Relaxed structures from a DFT study of an N vacancy near the interface of pseudomorphic Al0.25Ga0.75N on GaN(0001)

They can include metastable forms and reference structures, such as a clean host or a free molecule. Learned potentials proposed many of the starting structures, and made any amorphous part.

A periodic cell (Al20Ga140N159, net moment 1 μB), relaxed in r2SCAN:
319
Lattice="12.7344 0 0 0 11.0283 0 0 0 25.7721" pbc="T T T"
N 3.181 1.838 0.666
N 6.365 1.84 0.712
N 9.548 1.838 0.667
N 12.732 1.84 0.713
N 1.588 4.595 0.713
N 4.775 4.594 0.711
N 7.954 4.594 0.711
N 11.141 4.594 0.714
N 3.181 7.355 0.712
N 6.365 7.353 0.665
N 9.548 7.354 0.712
N 12.732 7.352 0.668
N 1.592 10.108 0.712
N 4.771 10.108 0.712
N 7.958 10.108 0.71
N 11.139 10.108 0.713
Ga 1.595 0.922 1.337
Ga 4.768 0.922 1.337
Ga 7.962 0.922 1.337
Ga 11.135 0.922 1.337
Ga 3.181 3.67 1.337
Ga 6.364 3.676 1.348
Ga 9.548 3.67 1.337
Ga 12.732 3.676 1.349
Ga 1.585 6.436 1.337
Ga 4.778 6.436 1.335
Ga 7.951 6.436 1.336
Ga 11.145 6.436 1.338
Ga 3.182 9.19 1.349
Ga 6.365 9.184 1.336
Ga 9.548 9.19 1.348
Ga 12.732 9.184 1.337
N 1.594 0.919 3.294
N 4.773 0.919 3.293
N 7.961 0.919 3.293
N 11.141 0.919 3.294
N 0 3.675 3.302
N 3.183 3.673 3.293
N 6.367 3.675 3.3
N 9.551 3.673 3.294
N 1.59 6.433 3.294
N 4.777 6.433 3.292
N 7.957 6.433 3.293
N 11.145 6.433 3.295
N 0 9.187 3.294
N 3.183 9.189 3.301
N 6.367 9.187 3.293
N 9.551 9.189 3.3
Ga 0.001 1.836 3.931
Ga 3.184 1.837 3.934
Ga 6.367 1.836 3.93
Ga 9.552 1.837 3.934
Ga 1.593 4.594 3.932
Ga 4.774 4.594 3.93
Ga 7.96 4.594 3.93
Ga 11.142 4.594 3.932
Ga 3.184 7.35 3.931
Ga 0.001 7.351 3.935
Ga 6.367 7.35 3.933
Ga 9.551 7.35 3.93
Ga 1.591 10.109 3.931
Ga 4.776 10.108 3.93
Ga 7.959 10.108 3.929
Ga 11.144 10.109 3.931
N 0.003 1.836 5.888
N 3.186 1.836 5.889
N 6.37 1.836 5.887
N 9.555 1.836 5.888
N 1.594 4.593 5.888
N 4.777 4.593 5.886
N 7.962 4.593 5.886
N 11.146 4.593 5.888
N 3.185 7.349 5.888
N 6.369 7.348 5.888
N 9.553 7.349 5.887
N 0.003 7.35 5.89
N 1.594 10.108 5.887
N 4.778 10.106 5.887
N 7.962 10.106 5.885
N 11.146 10.107 5.887
Ga 1.594 0.917 6.524
Ga 4.779 0.916 6.523
Ga 7.963 0.916 6.521
Ga 11.147 0.917 6.525
Ga 0.003 3.674 6.527
Ga 3.186 3.674 6.524
Ga 6.369 3.675 6.522
Ga 9.553 3.674 6.523
Ga 1.594 6.43 6.526
Ga 4.777 6.43 6.524
Ga 7.962 6.43 6.523
Ga 11.145 6.431 6.525
Ga 0.003 9.189 6.525
Ga 3.185 9.187 6.523
Ga 6.371 9.187 6.521
Ga 9.554 9.188 6.523
N 1.597 0.916 8.48
N 4.782 0.914 8.479
N 7.967 0.914 8.475
N 11.15 0.916 8.481
N 0.005 3.673 8.486
N 3.187 3.672 8.48
N 6.37 3.675 8.479
N 9.555 3.674 8.478
N 1.596 6.428 8.483
N 4.778 6.428 8.48
N 7.964 6.429 8.478
N 11.147 6.431 8.48
N 0.006 9.188 8.481
N 3.185 9.185 8.48
N 6.374 9.184 8.475
N 9.557 9.187 8.48
Ga 0.007 1.833 9.121
Ga 3.189 1.834 9.112
Ga 6.377 1.835 9.107
Ga 9.558 1.835 9.113
Ga 1.599 4.591 9.122
Ga 4.777 4.591 9.12
Ga 7.965 4.593 9.116
Ga 11.145 4.594 9.117
Ga 3.188 7.346 9.119
Ga 6.371 7.346 9.114
Ga 9.555 7.348 9.117
Ga 0.004 7.35 9.117
Ga 1.596 10.108 9.12
Ga 4.782 10.101 9.108
Ga 7.963 10.105 9.113
Ga 11.149 10.107 9.118
N 0.014 1.831 11.081
N 3.196 1.831 11.069
N 6.384 1.835 11.06
N 9.562 1.835 11.065
N 1.604 4.589 11.083
N 4.772 4.588 11.079
N 7.966 4.592 11.072
N 11.145 4.595 11.073
N 3.189 7.345 11.075
N 6.37 7.341 11.067
N 9.556 7.346 11.072
N 0.007 7.352 11.071
N 1.598 10.113 11.079
N 4.786 10.095 11.062
N 7.964 10.104 11.068
N 11.153 10.107 11.074
Ga 1.609 0.92 11.721
Ga 4.797 0.905 11.68
Ga 7.973 0.914 11.705
Ga 11.149 0.916 11.712
Ga 0.003 3.675 11.703
Ga 3.189 3.661 11.722
Ga 6.372 3.672 11.7
Ga 9.555 3.671 11.712
Ga 1.595 6.431 11.715
Ga 4.779 6.426 11.718
Ga 7.963 6.428 11.712
Ga 11.15 6.434 11.714
Ga 0.009 9.189 11.718
Ga 3.189 9.185 11.702
Ga 6.376 9.177 11.707
Ga 9.558 9.186 11.7
N 4.789 0.908 13.632
N 6.364 3.672 13.647
N 12.732 3.679 13.646
N 3.186 9.188 13.648
N 9.56 9.188 13.646
N 8.007 0.928 13.662
N 11.123 0.937 13.669
N 1.653 0.95 13.705
N 3.183 3.608 13.706
N 9.552 3.638 13.671
N 1.563 6.448 13.672
N 4.802 6.435 13.68
N 7.932 6.444 13.671
N 11.179 6.456 13.674
N 6.38 9.135 13.665
N 0.015 9.165 13.679
Ga 0.003 1.847 14.295
Al 3.254 1.796 14.255
Ga 6.392 1.833 14.28
Al 9.559 1.836 14.275
Ga 1.583 4.594 14.296
Ga 4.771 4.578 14.309
Ga 7.957 4.59 14.29
Ga 11.14 4.599 14.291
Al 6.367 7.335 14.278
Al 0.005 7.361 14.28
Ga 3.183 7.35 14.293
Ga 9.552 7.351 14.289
Ga 1.606 10.119 14.31
Ga 4.791 10.085 14.281
Ga 7.966 10.101 14.285
Ga 11.148 10.111 14.291
N 9.543 1.84 16.167
N 6.392 1.871 16.23
N 12.689 1.9 16.239
N 1.511 4.619 16.24
N 7.903 4.573 16.244
N 11.148 4.597 16.245
N 6.35 7.322 16.171
N 3.171 7.401 16.247
N 9.54 7.39 16.244
N 12.731 7.392 16.173
N 4.763 10.057 16.23
N 7.99 10.081 16.24
N 11.108 10.1 16.246
N 4.734 4.516 16.262
N 1.648 10.181 16.262
Ga 4.729 0.936 16.733
Ga 7.965 0.913 16.849
Al 6.34 3.663 16.844
Ga 9.531 3.672 16.848
Al 12.704 3.696 16.847
Ga 11.145 6.457 16.85
Al 3.185 9.212 16.845
Ga 6.371 9.162 16.848
Al 9.551 9.19 16.845
Ga 11.122 0.927 16.853
Ga 1.627 1.079 16.869
Ga 3.056 3.58 16.871
Ga 4.75 6.409 16.851
Ga 7.944 6.429 16.85
Ga 1.572 6.462 16.855
Ga 0.014 9.232 16.854
N 4.716 0.95 18.744
N 6.354 3.679 18.733
N 12.719 3.686 18.739
N 3.175 9.195 18.734
N 9.546 9.194 18.736
N 1.611 0.948 18.828
N 7.982 0.938 18.804
N 11.098 0.944 18.809
N 3.166 3.647 18.83
N 9.538 3.641 18.805
N 1.549 6.462 18.81
N 4.798 6.453 18.803
N 7.918 6.453 18.806
N 11.168 6.461 18.806
N 6.362 9.152 18.803
N 12.73 9.164 18.807
Al 3.175 1.843 19.41
Ga 6.345 1.841 19.385
Al 9.538 1.842 19.41
Ga 12.718 1.856 19.418
Ga 1.567 4.603 19.419
Ga 4.77 4.594 19.407
Ga 7.94 4.592 19.409
Ga 11.133 4.6 19.411
Ga 3.177 7.365 19.411
Al 6.357 7.353 19.407
Ga 9.542 7.363 19.411
Al 12.726 7.363 19.41
Ga 1.593 10.114 19.408
Ga 4.762 10.121 19.385
Ga 7.958 10.107 19.409
Ga 11.13 10.112 19.413
N 3.181 1.839 21.299
N 9.542 1.841 21.299
N 6.359 7.354 21.296
N 12.727 7.358 21.299
N 6.356 1.875 21.352
N 12.725 1.881 21.374
N 1.548 4.581 21.374
N 4.801 4.579 21.367
N 7.917 4.577 21.367
N 11.166 4.581 21.369
N 3.178 7.394 21.368
N 9.543 7.393 21.369
N 1.619 10.094 21.368
N 4.737 10.097 21.352
N 7.986 10.092 21.367
N 11.103 10.094 21.37
Ga 1.592 0.926 21.97
Ga 4.763 0.924 21.971
Ga 7.954 0.925 21.966
Ga 11.127 0.926 21.974
Ga 3.176 3.671 21.97
Al 6.358 3.675 21.967
Ga 9.542 3.672 21.973
Al 12.724 3.681 21.977
Ga 1.578 6.443 21.974
Ga 4.775 6.439 21.971
Ga 7.944 6.439 21.971
Ga 11.142 6.441 21.973
Al 3.18 9.196 21.967
Ga 6.358 9.186 21.965
Al 9.544 9.193 21.974
Ga 12.729 9.188 21.973
N 1.622 0.941 23.928
N 4.736 0.94 23.927
N 7.987 0.941 23.925
N 11.102 0.94 23.93
N 3.178 3.637 23.928
N 9.545 3.637 23.929
N 6.362 3.675 23.861
N 12.728 3.679 23.869
N 1.552 6.456 23.93
N 4.805 6.454 23.928
N 7.919 6.454 23.928
N 11.173 6.455 23.93
N 3.181 9.193 23.862
N 6.361 9.151 23.924
N 9.546 9.191 23.866
N 12.73 9.152 23.93
Al 3.179 1.839 24.539
Ga 6.362 1.843 24.531
Al 9.545 1.839 24.539
Ga 12.73 1.844 24.532
Ga 1.584 4.595 24.531
Ga 4.775 4.593 24.529
Ga 7.949 4.593 24.53
Ga 11.14 4.595 24.533
Ga 3.18 7.359 24.53
Al 6.362 7.354 24.538
Ga 9.546 7.358 24.531
Al 12.73 7.354 24.541
Ga 1.593 10.109 24.53
Ga 4.768 10.108 24.531
Ga 7.957 10.109 24.528
Ga 11.134 10.108 24.532

A periodic cell (Al20Ga140N159, charge +1), relaxed in r2SCAN:
319
Lattice="12.7344 0 0 0 11.0283 0 0 0 25.7721" pbc="T T T"
N -0.001 1.84 0.715
N 3.182 1.838 0.67
N 6.366 1.84 0.715
N 9.55 1.838 0.669
N 1.589 4.594 0.715
N 4.776 4.594 0.715
N 7.956 4.594 0.714
N 11.143 4.594 0.714
N -0.001 7.352 0.669
N 3.182 7.354 0.715
N 6.366 7.352 0.669
N 9.55 7.354 0.714
N 1.592 10.108 0.715
N 4.772 10.108 0.715
N 7.959 10.108 0.714
N 11.14 10.108 0.714
Ga 1.595 0.922 1.342
Ga 4.769 0.922 1.342
Ga 7.963 0.922 1.341
Ga 11.136 0.922 1.341
Ga 3.182 3.67 1.342
Ga 9.549 3.67 1.34
Ga 1.585 6.436 1.341
Ga 4.779 6.436 1.341
Ga 7.952 6.436 1.34
Ga 11.146 6.436 1.34
Ga 6.366 9.184 1.341
Ga 12.733 9.184 1.341
Ga 6.366 3.676 1.353
Ga 12.733 3.676 1.353
Ga 3.182 9.19 1.353
Ga 9.549 9.19 1.351
N 1.592 0.92 3.297
N 4.772 0.92 3.297
N 7.959 0.92 3.296
N 11.139 0.92 3.296
N 3.182 3.674 3.297
N 6.365 3.676 3.304
N 9.549 3.674 3.296
N 12.733 3.676 3.304
N 1.588 6.434 3.297
N 4.775 6.434 3.297
N 7.955 6.434 3.296
N 11.143 6.434 3.296
N 3.182 9.19 3.304
N 6.365 9.188 3.296
N 9.549 9.19 3.303
N 12.733 9.188 3.296
Ga 3.182 1.838 3.937
Ga 6.366 1.837 3.932
Ga 9.549 1.838 3.935
Ga 12.733 1.837 3.932
Ga 1.591 4.596 3.933
Ga 4.773 4.596 3.933
Ga 7.958 4.596 3.931
Ga 11.14 4.596 3.931
Ga 3.182 7.351 3.932
Ga 6.366 7.352 3.935
Ga 9.549 7.351 3.931
Ga 12.732 7.352 3.935
Ga 1.589 10.11 3.933
Ga 4.775 10.11 3.933
Ga 7.957 10.11 3.932
Ga 11.142 10.11 3.932
N 3.182 1.838 5.894
N 6.365 1.838 5.891
N 9.549 1.838 5.891
N 12.733 1.838 5.891
N 1.591 4.595 5.891
N 4.773 4.595 5.891
N 7.958 4.596 5.889
N 11.14 4.596 5.889
N 3.182 7.352 5.89
N 6.365 7.352 5.891
N 9.549 7.352 5.888
N 12.732 7.352 5.891
N 1.59 10.11 5.891
N 4.774 10.11 5.891
N 7.957 10.11 5.889
N 11.141 10.11 5.889
Ga 1.589 0.919 6.523
Ga 4.774 0.919 6.523
Ga 7.957 0.918 6.521
Ga 11.14 0.918 6.521
Ga 3.182 3.677 6.523
Ga 6.366 3.676 6.521
Ga 9.549 3.677 6.521
Ga 12.732 3.676 6.521
Ga 1.59 6.434 6.521
Ga 4.773 6.434 6.521
Ga 7.958 6.433 6.521
Ga 11.14 6.433 6.521
Ga 3.182 9.19 6.521
Ga 6.366 9.191 6.521
Ga 9.549 9.19 6.521
Ga 12.732 9.191 6.521
N 1.59 0.919 8.485
N 4.773 0.919 8.485
N 7.957 0.919 8.48
N 11.14 0.919 8.48
N 3.181 3.676 8.485
N 6.366 3.676 8.483
N 9.549 3.676 8.48
N 12.731 3.676 8.483
N 1.589 6.434 8.48
N 4.773 6.434 8.48
N 7.957 6.433 8.479
N 11.14 6.433 8.479
N 3.181 9.19 8.483
N 6.366 9.19 8.48
N 9.549 9.191 8.482
N 12.732 9.19 8.48
Ga 3.182 1.838 9.108
Ga 6.368 1.838 9.109
Ga 9.549 1.839 9.109
Ga 12.729 1.838 9.109
Ga 1.588 4.598 9.109
Ga 4.775 4.598 9.109
Ga 7.96 4.597 9.111
Ga 11.138 4.597 9.111
Ga 3.182 7.35 9.111
Ga 6.367 7.352 9.109
Ga 9.549 7.351 9.112
Ga 12.731 7.352 9.109
Ga 1.588 10.107 9.109
Ga 4.776 10.107 9.109
Ga 7.957 10.11 9.112
Ga 11.141 10.11 9.112
N 3.182 1.838 11.082
N 6.368 1.836 11.074
N 9.549 1.839 11.068
N 12.73 1.836 11.074
N 1.59 4.598 11.073
N 4.773 4.598 11.073
N 7.96 4.597 11.072
N 11.138 4.597 11.072
N 3.182 7.349 11.073
N 9.549 7.35 11.072
N 6.366 7.352 11.067
N 12.732 7.352 11.068
N 1.587 10.108 11.074
N 4.777 10.108 11.074
N 7.955 10.111 11.073
N 11.143 10.111 11.073
Ga 1.58 0.914 11.685
Ga 4.783 0.914 11.685
Ga 7.962 0.919 11.706
Ga 11.135 0.918 11.706
Ga 3.182 3.687 11.684
Ga 6.369 3.678 11.693
Ga 9.549 3.675 11.706
Ga 12.728 3.678 11.693
Ga 1.586 6.437 11.705
Ga 4.777 6.437 11.705
Ga 7.957 6.435 11.706
Ga 11.141 6.435 11.706
Ga 3.182 9.187 11.693
Ga 6.369 9.186 11.706
Ga 9.549 9.189 11.695
Ga 12.728 9.186 11.706
N 6.365 3.676 13.645
N 12.732 3.676 13.645
N 3.182 9.189 13.645
N 9.549 9.191 13.646
N 1.618 0.935 13.678
N 4.745 0.935 13.678
N 7.986 0.937 13.671
N 11.111 0.937 13.671
N 3.182 3.643 13.678
N 9.549 3.64 13.67
N 1.56 6.449 13.671
N 4.803 6.449 13.671
N 7.925 6.452 13.67
N 11.172 6.452 13.67
N 0 9.155 13.671
N 6.363 9.156 13.671
Al 3.182 1.838 14.112
Ga 6.375 1.845 14.281
Al 9.549 1.84 14.271
Ga 12.723 1.845 14.281
Ga 1.579 4.599 14.281
Ga 4.784 4.599 14.281
Ga 7.96 4.598 14.283
Ga 11.137 4.598 14.283
Ga 3.182 7.349 14.283
Al 6.366 7.352 14.271
Ga 9.549 7.353 14.284
Al 12.732 7.351 14.271
Ga 1.59 10.098 14.281
Ga 4.773 10.098 14.281
Ga 7.959 10.108 14.284
Ga 11.139 10.108 14.284
N 9.549 1.839 16.167
N 0.019 1.875 16.238
N 6.344 1.875 16.239
N 1.57 4.557 16.238
N 4.793 4.558 16.239
N 7.922 4.577 16.24
N 11.176 4.576 16.24
N 0.007 7.351 16.167
N 3.182 7.39 16.24
N 6.357 7.353 16.167
N 9.549 7.388 16.241
N 1.634 10.11 16.239
N 4.73 10.111 16.238
N 7.985 10.092 16.241
N 11.113 10.091 16.241
Al 6.367 3.677 16.848
Ga 9.549 3.672 16.85
Al 12.731 3.677 16.848
Ga 7.951 6.438 16.849
Ga 11.147 6.438 16.849
Al 3.182 9.19 16.848
Al 9.549 9.188 16.845
Ga 1.6 0.925 16.861
Ga 4.764 0.925 16.861
Ga 7.965 0.918 16.851
Ga 11.134 0.917 16.851
Ga 3.182 3.661 16.861
Ga 1.589 6.437 16.852
Ga 4.775 6.438 16.852
Ga 6.368 9.185 16.852
Ga 12.73 9.184 16.851
N 6.366 3.676 18.733
N 12.733 3.676 18.733
N 3.182 9.188 18.733
N 9.549 9.192 18.733
N 1.63 0.942 18.799
N 4.734 0.941 18.799
N 7.988 0.939 18.801
N 11.111 0.939 18.801
N 3.182 3.629 18.799
N 9.549 3.639 18.802
N 1.559 6.448 18.802
N 4.806 6.449 18.802
N 7.924 6.453 18.802
N 11.175 6.453 18.802
N 0.002 9.153 18.801
N 6.363 9.153 18.801
Al 3.182 1.837 19.423
Ga 6.371 1.85 19.416
Al 9.55 1.84 19.411
Ga 12.728 1.85 19.416
Ga 1.577 4.592 19.417
Ga 4.787 4.592 19.417
Ga 7.954 4.594 19.414
Ga 11.144 4.594 19.414
Ga 3.182 7.356 19.417
Al 6.367 7.351 19.411
Ga 9.55 7.36 19.413
Al 12.733 7.351 19.411
Ga 1.598 10.099 19.417
Ga 4.766 10.099 19.417
Ga 7.964 10.105 19.415
Ga 11.135 10.105 19.415
N 3.183 1.838 21.3
N 9.55 1.838 21.296
N 0 7.352 21.296
N 6.365 7.352 21.296
N 0.001 1.875 21.365
N 6.364 1.875 21.365
N 1.559 4.575 21.365
N 4.805 4.575 21.365
N 7.924 4.576 21.366
N 11.175 4.576 21.366
N 3.183 7.39 21.367
N 9.55 7.39 21.366
N 1.624 10.092 21.365
N 4.741 10.092 21.365
N 7.99 10.09 21.366
N 11.109 10.09 21.366
Ga 1.597 0.923 21.981
Ga 4.768 0.922 21.981
Ga 7.965 0.922 21.977
Ga 11.134 0.922 21.977
Ga 3.182 3.669 21.982
Al 6.366 3.676 21.978
Ga 9.55 3.668 21.977
Al 12.733 3.676 21.978
Ga 1.584 6.437 21.978
Ga 4.781 6.437 21.978
Ga 7.951 6.437 21.977
Ga 11.148 6.437 21.977
Al 3.182 9.19 21.978
Ga 6.367 9.182 21.977
Al 9.55 9.19 21.977
Ga 12.732 9.182 21.977
N 1.625 0.939 23.931
N 4.739 0.939 23.931
N 7.992 0.939 23.929
N 11.107 0.939 23.929
N 3.182 3.636 23.931
N 9.55 3.636 23.929
N -0.001 3.676 23.866
N 6.365 3.676 23.866
N 1.556 6.452 23.929
N 4.809 6.453 23.929
N 7.923 6.453 23.929
N 11.177 6.453 23.929
N -0.001 9.15 23.929
N 3.182 9.19 23.866
N 6.365 9.15 23.929
N 9.549 9.19 23.866
Al 3.183 1.838 24.547
Ga 6.367 1.843 24.538
Al 9.55 1.838 24.544
Ga 12.733 1.843 24.538
Ga 1.586 4.593 24.538
Ga 4.779 4.593 24.538
Ga 7.954 4.593 24.536
Ga 11.145 4.593 24.536
Al -0.001 7.352 24.545
Ga 3.182 7.356 24.537
Al 6.366 7.352 24.545
Ga 9.55 7.357 24.536
Ga 1.595 10.106 24.538
Ga 4.77 10.106 24.538
Ga 7.962 10.107 24.536
Ga 11.137 10.107 24.536

A periodic cell (Al20Ga140N159, charge -1), relaxed in r2SCAN:
319
Lattice="12.7344 0 0 0 11.0283 0 0 0 25.7721" pbc="T T T"
N -0.001 1.838 0.711
N 3.184 1.836 0.664
N 6.368 1.838 0.71
N 9.551 1.836 0.666
N 1.59 4.593 0.71
N 4.778 4.591 0.71
N 7.958 4.592 0.712
N 11.143 4.594 0.714
N 12.733 7.35 0.667
N 3.183 7.352 0.709
N 6.369 7.35 0.667
N 9.552 7.352 0.715
N 1.593 10.105 0.708
N 4.775 10.105 0.709
N 7.962 10.106 0.71
N 11.141 10.106 0.714
Ga 1.596 0.92 1.332
Ga 4.77 0.92 1.332
Ga 7.964 0.919 1.334
Ga 11.136 0.92 1.335
Ga 3.183 3.669 1.332
Ga 6.367 3.674 1.345
Ga 9.55 3.668 1.337
Ga 12.733 3.675 1.346
Ga 1.586 6.435 1.333
Ga 4.78 6.435 1.331
Ga 7.954 6.434 1.338
Ga 11.147 6.435 1.34
Ga -0.001 9.182 1.335
Ga 3.184 9.188 1.343
Ga 6.368 9.182 1.334
Ga 9.55 9.188 1.349
N 1.584 0.921 3.285
N 4.767 0.922 3.285
N 7.954 0.921 3.288
N 11.13 0.92 3.288
N 3.176 3.679 3.285
N 6.363 3.679 3.294
N 9.543 3.676 3.291
N 12.724 3.679 3.294
N 1.582 6.439 3.286
N 4.772 6.439 3.285
N 7.951 6.436 3.292
N 11.136 6.436 3.294
N 3.177 9.191 3.291
N 6.362 9.189 3.288
N 9.543 9.19 3.299
N 12.724 9.188 3.288
Ga 3.175 1.841 3.923
Ga 6.361 1.84 3.924
Ga 9.542 1.84 3.933
Ga 12.722 1.84 3.922
Ga 1.582 4.601 3.921
Ga 4.77 4.601 3.921
Ga 7.953 4.598 3.932
Ga 11.132 4.598 3.932
Ga 3.177 7.353 3.925
Ga 6.361 7.354 3.934
Ga 9.542 7.354 3.936
Ga 12.726 7.354 3.934
Ga 1.583 10.108 3.92
Ga 4.77 10.11 3.923
Ga 7.951 10.111 3.929
Ga 11.134 10.111 3.93
N 3.165 1.847 5.87
N 6.356 1.845 5.872
N 9.534 1.845 5.883
N 12.71 1.845 5.871
N 1.571 4.607 5.87
N 4.768 4.608 5.869
N 7.948 4.603 5.883
N 11.124 4.601 5.884
N 3.172 7.355 5.876
N 6.357 7.358 5.884
N 9.536 7.357 5.889
N 12.718 7.357 5.884
N 1.576 10.107 5.867
N 4.764 10.111 5.872
N 7.947 10.114 5.88
N 11.127 10.114 5.883
Ga 1.566 0.918 6.494
Ga 4.761 0.924 6.503
Ga 7.943 0.923 6.523
Ga 11.122 0.924 6.523
Ga 3.17 3.696 6.494
Ga 6.354 3.683 6.516
Ga 9.534 3.681 6.53
Ga 12.718 3.683 6.515
Ga 1.579 6.443 6.521
Ga 4.763 6.442 6.524
Ga 7.944 6.438 6.533
Ga 11.127 6.438 6.528
Ga 3.17 9.195 6.514
Ga 6.356 9.197 6.523
Ga 9.535 9.196 6.531
Ga 12.718 9.196 6.522
N 1.545 0.913 8.43
N 4.748 0.931 8.441
N 3.165 3.716 8.431
N 7.935 0.922 8.469
N 11.11 0.925 8.474
N 6.348 3.687 8.464
N 9.527 3.681 8.483
N 12.712 3.687 8.467
N 7.939 6.44 8.486
N 11.123 6.44 8.48
N 1.575 6.453 8.471
N 4.761 6.451 8.475
N 3.165 9.198 8.461
N 6.353 9.201 8.47
N 9.529 9.197 8.486
N 12.71 9.196 8.472
Ga 3.137 1.863 9.024
Ga 6.336 1.843 9.106
Ga 9.518 1.841 9.126
Ga 12.706 1.844 9.099
Ga 1.572 4.612 9.098
Ga 4.761 4.608 9.103
Ga 7.934 4.599 9.13
Ga 11.119 4.602 9.12
Ga 3.17 7.367 9.124
Ga 6.348 7.37 9.129
Ga 9.531 7.358 9.127
Ga 12.716 7.362 9.119
Ga 1.575 10.114 9.1
Ga 4.756 10.128 9.106
Ga 7.934 10.12 9.13
Ga 11.124 10.117 9.122
N 3.06 1.908 10.913
N 6.334 1.841 11.035
N 12.679 1.848 11.048
N 1.555 4.633 11.048
N 4.759 10.13 11.035
N 9.509 1.839 11.079
N 4.763 4.611 11.057
N 7.93 4.6 11.085
N 11.113 4.605 11.073
N 3.171 7.369 11.081
N 6.349 7.373 11.083
N 9.532 7.357 11.081
N 12.714 7.367 11.07
N 1.576 10.11 11.053
N 7.933 10.12 11.087
N 11.126 10.116 11.077
Ga 1.553 0.933 11.636
Ga 3.151 3.7 11.637
Ga 7.897 0.934 11.73
Ga 11.106 0.927 11.715
Ga 6.335 3.65 11.714
Ga 9.524 3.678 11.72
Ga 12.714 3.685 11.688
Ga 4.762 6.44 11.723
Ga 7.934 6.441 11.72
Ga 11.129 6.443 11.718
Ga 1.576 6.455 11.715
Ga 3.192 9.224 11.712
Ga 6.324 9.223 11.732
Ga 9.528 9.2 11.711
Ga 12.726 9.202 11.718
Ga 4.668 0.977 11.75
N 1.628 0.944 13.614
N 3.177 3.627 13.616
N 12.729 3.677 13.633
N 7.95 0.942 13.701
N 11.111 0.939 13.673
N 6.356 3.648 13.67
N 9.543 3.639 13.681
N 1.563 6.445 13.674
N 4.801 6.432 13.688
N 7.921 6.452 13.68
N 11.176 6.457 13.678
N 0.016 9.165 13.681
N 3.203 9.203 13.668
N 6.339 9.174 13.703
N 9.546 9.195 13.66
Al 3.35 1.739 13.77
Ga 0.024 1.84 14.278
Al 9.545 1.832 14.287
Ga 1.6 4.57 14.279
Ga 4.756 4.557 14.301
Ga 7.945 4.589 14.3
Ga 11.143 4.593 14.289
Al 6.356 7.347 14.292
Al 0.011 7.357 14.282
Ga 3.183 7.352 14.298
Ga 9.549 7.353 14.295
Ga 1.618 10.139 14.297
Ga 7.948 10.11 14.314
Ga 11.149 10.112 14.292
Ga 6.356 1.845 14.44
Ga 4.761 10.107 14.439
N 4.636 0.994 14.814
N 9.613 1.824 16.18
N 0.034 1.874 16.233
N 1.565 4.557 16.235
N 11.184 4.579 16.247
N 6.383 7.281 16.186
N 0.028 7.367 16.178
N 4.772 4.478 16.263
N 7.948 4.571 16.259
N 3.183 7.355 16.258
N 9.571 7.38 16.253
N 8.02 10.064 16.273
N 11.145 10.085 16.251
N 1.695 10.16 16.259
N 6.544 1.901 16.396
N 4.804 9.914 16.394
Ga 4.899 0.841 16.754
Ga 11.196 0.915 16.85
Al 0.008 3.669 16.836
Ga 1.599 6.404 16.849
Ga 11.174 6.44 16.849
Ga 0.056 9.216 16.847
Ga 8.062 0.895 16.907
Ga 1.741 1.069 16.854
Ga 3.12 3.48 16.857
Al 6.394 3.673 16.896
Ga 9.567 3.654 16.852
Ga 4.77 6.374 16.853
Ga 7.982 6.413 16.86
Ga 6.428 9.095 16.907
Al 3.198 9.152 16.894
Al 9.588 9.178 16.854
N 0.012 3.665 18.734
N 9.58 9.177 18.749
N 1.64 0.93 18.836
N 4.758 0.925 18.762
N 11.137 0.929 18.814
N 3.193 3.628 18.838
N 9.568 3.624 18.816
N 6.383 3.686 18.782
N 1.569 6.434 18.812
N 4.821 6.436 18.815
N 7.95 6.439 18.822
N 11.194 6.443 18.81
N 0.022 9.146 18.808
N 3.181 9.164 18.779
N 8.036 0.911 18.859
N 6.41 9.122 18.859
Ga 0.023 1.836 19.415
Al 3.208 1.823 19.403
Ga 6.386 1.83 19.387
Al 9.583 1.828 19.428
Ga 1.598 4.577 19.414
Ga 4.784 4.58 19.421
Ga 7.977 4.582 19.429
Ga 11.166 4.582 19.409
Al 0.018 7.345 19.407
Ga 3.194 7.335 19.423
Al 6.384 7.325 19.429
Ga 9.572 7.348 19.417
Ga 1.609 10.105 19.418
Ga 4.788 10.091 19.386
Ga 7.997 10.084 19.44
Ga 11.162 10.098 19.413
N 3.205 1.824 21.302
N 9.573 1.832 21.316
N 0.013 7.346 21.3
N 6.379 7.332 21.317
N 0.014 1.871 21.378
N 6.381 1.863 21.362
N 1.567 4.566 21.377
N 4.818 4.566 21.384
N 7.944 4.566 21.386
N 11.189 4.57 21.372
N 3.195 7.375 21.382
N 9.565 7.382 21.378
N 1.635 10.082 21.381
N 4.757 10.081 21.361
N 8.011 10.077 21.394
N 11.124 10.082 21.376
Ga 1.615 0.916 21.969
Ga 4.787 0.91 21.968
Ga 7.979 0.916 21.97
Ga 11.154 0.914 21.979
Al 0.011 3.669 21.977
Ga 3.194 3.655 21.969
Al 6.378 3.663 21.97
Ga 9.568 3.662 21.98
Ga 1.595 6.427 21.975
Ga 4.791 6.423 21.982
Ga 7.967 6.427 21.982
Ga 11.163 6.429 21.973
Ga 0.014 9.175 21.975
Al 3.197 9.182 21.967
Ga 6.377 9.171 21.969
Al 9.568 9.18 21.983
N 1.634 0.934 23.93
N 4.749 0.932 23.929
N 8.002 0.934 23.931
N 11.116 0.932 23.936
N 3.189 3.629 23.93
N 9.559 3.631 23.936
N 0.005 3.671 23.871
N 6.375 3.668 23.866
N 1.562 6.448 23.933
N 4.817 6.447 23.938
N 7.933 6.448 23.937
N 11.185 6.448 23.932
N 0.007 9.143 23.933
N 6.374 9.143 23.93
N 3.192 9.185 23.864
N 9.561 9.183 23.875
Ga 0.008 1.837 24.531
Al 3.191 1.832 24.537
Ga 6.374 1.836 24.529
Al 9.557 1.832 24.541
Ga 1.594 4.587 24.53
Ga 4.785 4.585 24.529
Ga 7.961 4.586 24.532
Ga 11.153 4.589 24.535
Al 0.005 7.347 24.542
Al 6.374 7.347 24.541
Ga 3.189 7.352 24.529
Ga 9.559 7.35 24.535
Ga 1.603 10.102 24.527
Ga 4.779 10.101 24.528
Ga 7.969 10.102 24.528
Ga 11.147 10.101 24.535
